Relaxed surfaces of S2Ti (R-3m)

Miller indices refer to the conventional cell with roughly a = 3.4 Å, c = 17.7 Å. A slab's termination, or an adsorbate's site, needn't be the most stable one. Unless it was free, the lattice is the bulk crystal's, which may come from another functional.

A (0001) slab (6 S and 3 Ti atoms), relaxed in r2SCAN+D4:
9
Lattice="3.414 0 0 -1.707 2.9566 0 0 0 29.4793" pbc="T T F"
S 0 0 7.35
Ti 0 1.971 8.753
S 1.707 0.986 10.155
S 0 1.971 13.337
Ti 1.707 0.986 14.74
S 0 0 16.142
S 1.707 0.986 19.324
Ti 0 0 20.727
S 0 1.971 22.129
